Relaxed surfaces of ZnSc2SbI (R-3m)

Miller indices refer to the conventional cell with roughly a = 4.1 Å, c = 52.4 Å. A slab's termination, or an adsorbate's site, needn't be the most stable one. Unless it was free, the lattice is the bulk crystal's, which may come from another functional.

A (0001) slab with H2O added as an adsorbate (H2I6OSb6Sc12Zn6), relaxed in RPBE with the first 15 atoms held:
33
Lattice="0 7.4262 0 -6.4313 3.7131 0 0 0 27.8404" pbc="T T F"
I 0 0 6.065
I -2.144 3.713 6.065
I -4.288 7.426 6.065
Sc -4.288 2.475 7.898
Sc 0 2.475 7.898
Sc -2.144 6.189 7.898
Sb -2.144 1.238 9.454
Sb -4.288 4.951 9.454
Sb 0 4.951 9.454
Sc 0 0 11.034
Sc -2.144 3.713 11.034
Sc -4.288 7.426 11.034
Zn -2.144 1.238 12.582
Zn -4.288 4.951 12.582
Zn 0 4.951 12.582
Zn -4.288 2.475 12.76
Zn 0 2.475 12.76
Zn -2.144 6.189 12.76
Sc 0 0 14.302
Sc -2.144 3.713 14.3
Sc -4.288 7.426 14.302
Sb -4.285 2.477 15.872
Sb -0.003 2.477 15.873
Sb -2.143 6.185 15.872
Sc -4.295 4.956 17.429
Sc -6.422 8.669 17.43
Sc -2.145 8.655 17.429
I -0.001 0 19.26
I -2.144 3.713 19.26
I -4.288 7.425 19.259
H -3.439 3.107 22.443
O -4.036 2.709 23.097
H -3.434 2.377 23.783
